Relaxed structures from a DFT study of interstitial O in amorphous In-Ga-Zn oxide (In:Ga:Zn = 1:3:6)

They can include metastable forms and reference structures, such as a clean host or a free molecule. Learned potentials proposed many of the starting structures, and made any amorphous part.

A periodic cell (Ga21In7O85Zn42, charge -2), relaxed in r2SCAN:
155
Lattice="12.4841 0 0 0 12.4841 0 0 0 12.4841" pbc="T T T"
Ga 3.632 7.457 0.028
O 6.841 2.775 0.142
Zn 10.792 4.098 0.219
Zn 1.105 4.968 0.186
Zn 5.927 4.578 0.382
O 0.925 0.378 0.452
O 0.242 10.467 0.727
Zn 2.176 11.372 0.656
O 9.593 2.618 0.833
O 2.545 6.104 0.977
O 1.8 3.26 1.056
O 8.012 0.167 1.298
O 9.348 5.346 1.28
O 11.076 0.262 1.363
O 4.642 1.5 1.469
In 10.697 6.976 1.481
O 6.208 10.172 1.471
Zn 3.725 3.273 1.608
O 0.198 7.917 1.601
O 4.455 7.631 1.686
Ga 9.575 1.095 1.885
Zn 6.534 1.578 1.871
O 10.139 8.896 2.171
Ga 0.317 0.267 2.268
O 5.25 4.609 2.287
Zn 1.229 6.561 2.438
Ga 5.718 8.688 2.414
O 0.212 4.862 2.496
Zn 3.877 5.925 2.527
Zn 7.264 11.316 2.648
O 2.216 11.958 2.594
Zn 8.831 4.179 2.746
Zn 3.923 0.318 2.802
O 7.297 7.872 2.819
Ga 1.224 3.375 2.888
In 12.129 9.42 2.942
O 7.549 2.612 3.093
O 0.335 1.811 3.293
Ga 8.801 8.861 3.404
O 5.838 12.374 3.351
O 2.979 3.36 3.527
O 12.122 11.466 3.518
O 11.16 6.722 3.609
O 9.702 0.778 3.716
O 10.39 3.653 3.782
Zn 6.183 3.92 3.86
O 2.572 6.579 3.913
O 8.52 10.612 3.873
O 4.946 9.159 4.012
Ga 11.568 5.008 4.141
Zn 11.165 1.977 4.309
O 1.504 9.307 4.259
Zn 1.645 11.282 4.293
O 7.797 4.924 4.385
Zn 7.302 6.723 4.397
Zn 3.186 8.434 4.445
Zn 10.307 11.335 4.405
Zn 8.251 1.685 4.625
O 3.82 0.814 4.806
O 8.837 7.813 4.932
O 11.3 9.171 4.921
O 0.681 4.381 4.991
Ga 5.441 0 5.133
Ga 3.607 2.646 5.109
Ga 10.602 7.458 5.332
O 5.367 3.171 5.467
Ga 1.764 5.865 5.478
O 7.05 0.623 5.869
O 10.712 5.551 5.893
In 5.817 9.179 5.896
Zn 8.961 4.693 5.976
Zn 0.487 9.078 6.002
O 6.437 7.126 6.137
O 1.344 11.61 6.074
O 11.437 1.761 6.211
O 8.683 2.76 6.239
O 0.58 7.069 6.254
O 5.049 11.111 6.306
Zn 0.409 3.012 6.446
O 3.217 5.299 6.447
O 3.915 8.228 6.359
O 10.221 11.391 6.374
O 2.361 2.492 6.474
Zn 6.717 2.493 6.722
Zn 4.735 6.402 6.842
Zn 2.21 0.564 6.936
O 7.574 9.661 6.936
Zn 12.08 11.993 6.882
In 8.188 11.676 7.021
O 10.209 7.823 7.271
Ga 10 2.028 7.367
Zn 11.835 6.084 7.479
In 8.113 7.515 7.491
Zn 10.348 9.715 7.563
O 12.295 9.956 7.708
Zn 2.634 4.035 7.77
O 0.678 4.331 7.888
O 8.419 5.388 7.855
Zn 3.139 8.83 7.919
O 3.78 0.472 8.11
O 0.53 0.679 8.148
Ga 4.89 11.494 8.138
O 9.171 0.643 8.242
O 6.76 2.673 8.603
O 5.356 5.935 8.618
O 6.674 11.765 8.622
O 10.499 3.199 8.672
Zn 5.7 4.15 8.825
O 1.692 8.112 8.861
O 4.206 10.017 8.975
O 3.791 3.408 9.187
Ga 9.458 4.648 9.158
O 11.081 5.702 9.324
Ga 0.496 9.452 9.321
O 9.434 10.355 9.288
O 7.324 8.162 9.353
Zn 7.413 10.075 9.499
Zn 6.933 1.007 9.587
Ga 3.675 1.573 9.587
In 12.353 3.933 9.73
Zn 10.021 12.252 9.743
Ga 0.879 0.095 9.815
O 1.491 10.839 10.051
Zn 2.072 6.909 10.263
In 5.811 7.12 10.319
O 5.151 0.972 10.476
O 2.049 1.405 10.47
O 11.707 12.424 10.647
O 1.488 5.102 10.651
O 11.9 8.715 10.656
Zn 3.197 10.002 10.689
Zn 3.362 4.506 10.827
Zn 11.234 6.825 10.872
O 8.44 0.953 10.968
O 9.043 4.235 10.953
O 3.894 6.395 10.951
Zn 9.91 9.312 10.979
O 6.967 10.887 11.329
O 12.068 3.097 11.553
O 5.008 8.654 11.588
O 2.265 8.441 11.661
Ga 8.472 2.658 11.815
O 6.673 5.924 11.784
O 9.68 7.57 11.845
O 9.875 11.006 11.986
Zn 5.092 1.871 12.084
Zn 1.14 2.084 12.139
Zn 8.497 6.046 12.104
Ga 8.28 11.902 12.09
O 4.302 3.655 12.199
O 3.806 11.063 12.23
Ga 5.489 10.29 12.279
Zn 0.522 8.776 12.367
Ga 11.639 11.763 12.389
O 11.792 5.806 12.451

A periodic cell (Ga21In7O85Zn42, charge -2), relaxed in HSE06:
155
Lattice="12.4841 0 0 0 12.4841 0 0 0 12.4841" pbc="T T T"
Ga 3.633 7.467 0.026
O 6.841 2.78 0.133
Zn 10.775 4.1 0.202
Zn 1.106 4.976 0.184
Zn 5.919 4.579 0.386
O 0.923 0.382 0.459
O 0.251 10.476 0.702
Zn 2.171 11.369 0.665
O 9.593 2.605 0.818
O 1.8 3.263 1.042
O 2.547 6.113 0.977
O 8.014 0.175 1.286
O 9.354 5.351 1.29
O 11.078 0.254 1.36
O 4.653 1.504 1.478
In 10.724 6.953 1.496
O 6.194 10.168 1.468
Zn 3.727 3.271 1.611
O 0.209 7.922 1.615
O 4.443 7.65 1.685
Ga 9.581 1.089 1.872
Zn 6.548 1.595 1.859
O 10.159 8.864 2.153
Ga 0.316 0.25 2.265
O 5.239 4.614 2.295
Zn 1.242 6.559 2.449
Ga 5.715 8.69 2.414
O 0.234 4.858 2.516
Zn 3.88 5.944 2.519
Zn 7.256 11.322 2.626
O 2.217 11.959 2.597
Zn 3.929 0.319 2.808
Zn 8.837 4.194 2.773
O 7.29 7.864 2.791
Ga 1.225 3.355 2.861
In 12.123 9.389 2.967
O 7.545 2.624 3.097
O 0.327 1.803 3.273
Ga 8.798 8.852 3.352
O 5.839 12.361 3.357
O 2.965 3.335 3.525
O 12.116 11.435 3.497
O 11.177 6.716 3.613
O 9.704 0.789 3.701
O 10.404 3.667 3.785
O 8.539 10.601 3.806
Zn 6.182 3.922 3.866
O 2.587 6.577 3.925
O 4.969 9.138 4.027
Ga 11.585 5.01 4.153
Zn 11.168 1.984 4.302
O 1.509 9.289 4.268
Zn 1.632 11.257 4.286
O 7.788 4.938 4.394
Zn 7.304 6.741 4.4
Zn 10.292 11.34 4.389
Zn 3.198 8.43 4.464
Zn 8.256 1.688 4.62
O 3.836 0.808 4.809
O 8.837 7.828 4.883
O 11.305 9.144 4.926
O 0.68 4.397 5.019
Ga 3.608 2.632 5.103
Ga 5.45 12.476 5.133
Ga 10.572 7.453 5.331
O 5.36 3.164 5.465
Ga 1.785 5.858 5.485
O 7.061 0.611 5.863
O 10.704 5.563 5.892
In 5.829 9.184 5.906
Zn 8.952 4.697 5.991
Zn 0.479 9.036 6.006
O 1.346 11.613 6.063
O 11.433 1.78 6.204
O 8.683 2.76 6.239
O 6.454 7.142 6.15
O 0.611 7.05 6.279
O 5.059 11.112 6.311
Zn 0.416 3.007 6.448
O 3.939 8.238 6.379
O 10.21 11.387 6.359
O 2.367 2.488 6.468
O 3.233 5.305 6.46
Zn 6.72 2.478 6.715
Zn 2.203 0.56 6.94
Zn 4.746 6.415 6.868
O 7.576 9.679 6.931
Zn 12.087 11.957 6.88
In 8.192 11.686 7.032
O 10.156 7.83 7.253
Ga 10.006 2.034 7.363
Zn 11.862 6.033 7.462
In 8.094 7.513 7.521
Zn 10.332 9.713 7.548
O 12.282 9.937 7.709
Zn 2.636 4.028 7.759
O 0.678 4.316 7.903
O 8.425 5.394 7.871
Zn 3.16 8.854 7.933
O 3.775 0.473 8.115
O 0.52 0.66 8.141
Ga 4.893 11.506 8.136
O 9.195 0.639 8.229
O 6.731 2.665 8.592
O 5.375 5.935 8.637
O 6.673 11.776 8.619
O 10.502 3.208 8.665
Zn 5.674 4.14 8.838
O 1.711 8.13 8.865
O 4.21 10.045 8.988
O 3.775 3.407 9.197
Ga 9.465 4.648 9.164
O 11.085 5.699 9.324
O 7.291 8.172 9.349
Ga 0.493 9.445 9.318
O 9.428 10.355 9.288
Zn 7.41 10.085 9.501
Zn 6.907 1.013 9.595
Ga 3.661 1.572 9.587
In 12.35 3.947 9.736
Zn 10.02 12.247 9.745
Ga 0.868 0.093 9.807
O 1.477 10.839 10.036
Zn 2.082 6.923 10.268
In 5.815 7.114 10.336
O 5.129 0.983 10.485
O 2.037 1.399 10.46
O 11.706 12.432 10.649
O 1.481 5.117 10.651
O 11.907 8.707 10.654
Zn 3.178 10.022 10.689
Zn 3.352 4.516 10.834
Zn 11.222 6.825 10.874
O 8.423 0.958 10.964
O 9.044 4.23 10.954
O 3.896 6.401 10.955
Zn 9.922 9.321 10.987
O 6.964 10.888 11.336
O 12.069 3.113 11.544
O 5.018 8.644 11.593
O 2.269 8.446 11.665
Ga 8.469 2.657 11.812
O 6.675 5.928 11.795
O 9.675 7.574 11.832
O 9.872 11.023 11.977
Zn 5.084 1.883 12.091
Zn 1.125 2.079 12.134
Zn 8.492 6.068 12.134
Ga 8.276 11.909 12.082
O 4.297 3.663 12.2
O 3.805 11.053 12.235
Ga 5.484 10.282 12.275
Zn 0.524 8.778 12.373
Ga 11.644 11.769 12.385
O 11.788 5.81 12.462

A periodic cell (Ga21In7O84Zn42), relaxed in r2SCAN:
154
Lattice="12.4841 0 0 0 12.4841 0 0 0 12.4841" pbc="T T T"
Ga 3.64 7.537 0.03
O 6.847 2.766 0.066
Zn 1.15 5.158 0.124
O 0.581 10.959 0.341
Zn 5.888 4.524 0.354
Zn 11.08 4.046 0.552
Zn 2.411 11.776 0.554
O 9.628 2.647 0.83
O 1.646 1.018 1.002
O 2.506 6.181 1.018
O 11.376 0.457 1.234
O 8.148 0.171 1.301
O 9.469 5.359 1.266
In 10.774 7.059 1.278
O 0.596 3.787 1.45
O 4.77 1.384 1.506
O 0.272 8.232 1.451
O 6.21 10.222 1.474
O 4.436 7.674 1.698
Ga 9.755 1.094 1.812
Zn 6.679 1.588 1.777
Zn 3.893 3.131 1.77
O 10.19 8.804 2.246
Ga 0.52 0.204 2.331
O 5.278 4.588 2.29
Zn 1.238 6.819 2.405
Ga 5.692 8.75 2.416
Zn 3.927 5.925 2.458
Zn 7.332 11.326 2.633
Zn 8.88 4.181 2.693
O 2.331 11.723 2.658
Zn 4.006 0.148 2.812
O 7.249 7.908 2.841
O 7.601 2.629 3.058
Ga 1.155 3.242 3.109
O 11.883 6.496 3.112
In 12.103 9.217 3.156
O 2.984 3.218 3.447
Ga 8.788 8.83 3.39
O 12.121 11.32 3.439
O 5.884 12.304 3.397
O 9.782 0.802 3.642
O 0.429 1.62 3.554
O 10.579 3.709 3.587
Zn 6.258 3.911 3.841
O 2.65 6.565 3.832
O 8.589 10.593 3.851
O 4.926 9.209 4.022
Ga 11.533 5.112 4.218
Zn 11.191 2.032 4.335
O 7.859 4.939 4.328
Zn 1.66 11.088 4.306
Zn 7.253 6.712 4.373
Zn 3.235 8.385 4.444
O 1.486 9.131 4.373
Zn 10.324 11.427 4.357
Zn 8.268 1.637 4.558
O 0.751 4.414 4.579
O 8.904 7.664 4.808
O 3.857 0.762 4.887
Ga 3.664 2.627 5.088
O 11.371 8.922 5.095
Ga 5.501 12.435 5.159
Ga 1.886 5.758 5.33
O 5.413 3.138 5.408
Ga 10.429 7.524 5.739
O 7.11 0.601 5.848
O 10.722 5.637 5.842
In 5.789 9.165 5.903
Zn 8.873 4.737 5.986
O 8.682 2.791 6.141
O 6.427 7.098 6.12
Zn 0.571 8.824 6.133
O 1.397 11.552 6.065
O 11.343 1.691 6.194
O 3.308 5.139 6.316
O 0.734 6.829 6.295
O 5.042 11.1 6.344
O 10.234 11.338 6.338
O 2.404 2.423 6.433
O 3.914 8.166 6.374
Zn 2.559 0.412 6.617
Zn 6.741 2.468 6.688
Zn 4.722 6.354 6.838
Zn 12.131 11.872 6.837
O 7.542 9.625 6.936
Zn 0.476 2.356 6.965
In 8.193 11.632 7.005
Ga 9.93 2.042 7.321
Zn 12.082 5.771 7.446
O 9.983 7.895 7.491
In 7.922 7.481 7.636
Zn 2.679 3.966 7.709
Zn 10.322 9.773 7.671
O 12.286 9.874 7.674
O 8.43 5.386 7.819
O 0.705 4.103 7.878
Zn 3.188 8.82 7.948
O 3.785 0.445 8.122
O 0.457 0.698 8.075
O 9.1 0.665 8.187
Ga 4.921 11.487 8.18
O 6.78 2.694 8.555
O 10.503 3.195 8.615
O 5.416 5.969 8.622
O 6.697 11.779 8.63
Zn 5.72 4.163 8.814
O 1.696 8.082 8.822
O 4.268 9.985 8.992
Ga 9.485 4.649 9.117
O 3.799 3.424 9.2
O 11.156 5.677 9.246
Ga 0.526 9.448 9.293
O 9.428 10.45 9.343
O 7.296 8.203 9.473
Zn 7.405 10.114 9.531
Zn 6.948 1.046 9.566
Ga 3.633 1.571 9.583
Ga 0.882 0.129 9.74
Zn 10.005 12.392 9.688
In 12.356 3.913 9.77
O 1.532 10.882 9.883
Zn 2.113 6.915 10.256
O 5.156 1.044 10.443
In 5.812 7.101 10.402
O 1.998 1.426 10.463
O 11.696 0.022 10.591
O 1.506 5.083 10.634
O 11.921 8.79 10.653
Zn 3.199 10.076 10.654
Zn 11.275 6.872 10.766
O 8.967 4.273 10.861
Zn 3.376 4.458 10.862
Zn 9.905 9.319 10.949
O 8.506 0.976 10.951
O 3.898 6.355 11.021
O 7.008 10.92 11.336
O 11.928 3.019 11.505
O 2.307 8.487 11.583
O 5.039 8.657 11.638
Ga 8.534 2.713 11.79
O 6.686 5.891 11.838
O 9.695 7.558 11.773
Zn 5.04 1.8 12.109
Zn 8.552 5.952 12.079
O 9.885 10.964 12.09
O 3.913 11.173 12.101
Ga 8.315 11.935 12.072
Zn 0.852 2.128 12.289
Zn 0.64 9.117 12.298
Ga 5.532 10.313 12.264
Ga 11.544 11.782 12.284
O 4.114 3.564 12.369
O 11.837 5.862 12.359
